Relaxed structures: FeF2

In FeF2, every Fe atom was replaced by Mn, Cu or Zn. Each began in the structure of FeF2, and the atoms and the lattice relaxed within its symmetry.

FeF2 (I4/mmm), spin-polarized, unstable to distortion according to a learned potential, relaxed in PBEsol:
{"group": "I4/mmm", "cell": {"a": 3.538, "c": 5.06}, "sites": [["F", "4d", 0, 0.5, 0.25], ["Fe", "2a", 0, 0, 0]]}

FeF2 (I4/mmm), spin-polarized, unstable to distortion according to a learned potential, relaxed in HISS:
{"group": "I4/mmm", "cell": {"a": 3.6, "c": 5.012}, "sites": [["F", "4d", 0, 0.5, 0.25], ["Fe", "2a", 0, 0, 0]]}

FeF2 (I4/mmm), spin-polarized, unstable to distortion according to a learned potential, relaxed in HSE06:
{"group": "I4/mmm", "cell": {"a": 3.611, "c": 5.025}, "sites": [["F", "4d", 0, 0.5, 0.25], ["Fe", "2a", 0, 0, 0]]}

MnF2 (I4/mmm), spin-polarized, unstable to distortion according to a learned potential, relaxed in PBEsol:
{"group": "I4/mmm", "cell": {"a": 3.629, "c": 5.161}, "sites": [["F", "4d", 0, 0.5, 0.25], ["Mn", "2a", 0, 0, 0]]}

MnF2 (I4/mmm), spin-polarized, unstable to distortion according to a learned potential, relaxed in HISS:
{"group": "I4/mmm", "cell": {"a": 3.655, "c": 5.179}, "sites": [["F", "4d", 0, 0.5, 0.25], ["Mn", "2a", 0, 0, 0]]}

MnF2 (I4/mmm), spin-polarized, unstable to distortion according to a learned potential, relaxed in HSE06:
{"group": "I4/mmm", "cell": {"a": 3.664, "c": 5.194}, "sites": [["F", "4d", 0, 0.5, 0.25], ["Mn", "2a", 0, 0, 0]]}

CuF2 (I4/mmm), spin-polarized, not the ground state, unstable to distortion according to a learned potential, relaxed in PBEsol:
{"group": "I4/mmm", "cell": {"a": 3.515, "c": 4.949}, "sites": [["Cu", "2a", 0, 0, 0], ["F", "4d", 0, 0.5, 0.25]]}

ZnF2 (Fm-3m), unstable to distortion according to a learned potential, relaxed in PBEsol:
{"group": "Fm-3m", "cell": {"a": 4.991}, "sites": [["F", "8c", 0.25, 0.25, 0.25], ["Zn", "4a", 0, 0, 0]]}

ZnF2 (Fm-3m), unstable to distortion according to a learned potential, relaxed in HISS:
{"group": "Fm-3m", "cell": {"a": 4.986}, "sites": [["F", "8c", 0.25, 0.25, 0.25], ["Zn", "4a", 0, 0, 0]]}

ZnF2 (Fm-3m), unstable to distortion according to a learned potential, relaxed in HSE06:
{"group": "Fm-3m", "cell": {"a": 5.014}, "sites": [["F", "8c", 0.25, 0.25, 0.25], ["Zn", "4a", 0, 0, 0]]}

ZnF2 (I4/mmm), held on the lattice of FeF2, relaxed in PBEsol:
{"group": "I4/mmm", "cell": {"a": 3.538, "c": 5.06}, "sites": [["F", "4d", 0, 0.5, 0.25], ["Zn", "2a", 0, 0, 0]]}

ZnF2 (I4/mmm), held on the lattice of FeF2, relaxed in HISS:
{"group": "I4/mmm", "cell": {"a": 3.6, "c": 5.012}, "sites": [["F", "4d", 0, 0.5, 0.25], ["Zn", "2a", 0, 0, 0]]}

ZnF2 (I4/mmm), held on the lattice of FeF2, relaxed in HSE06:
{"group": "I4/mmm", "cell": {"a": 3.611, "c": 5.025}, "sites": [["F", "4d", 0, 0.5, 0.25], ["Zn", "2a", 0, 0, 0]]}
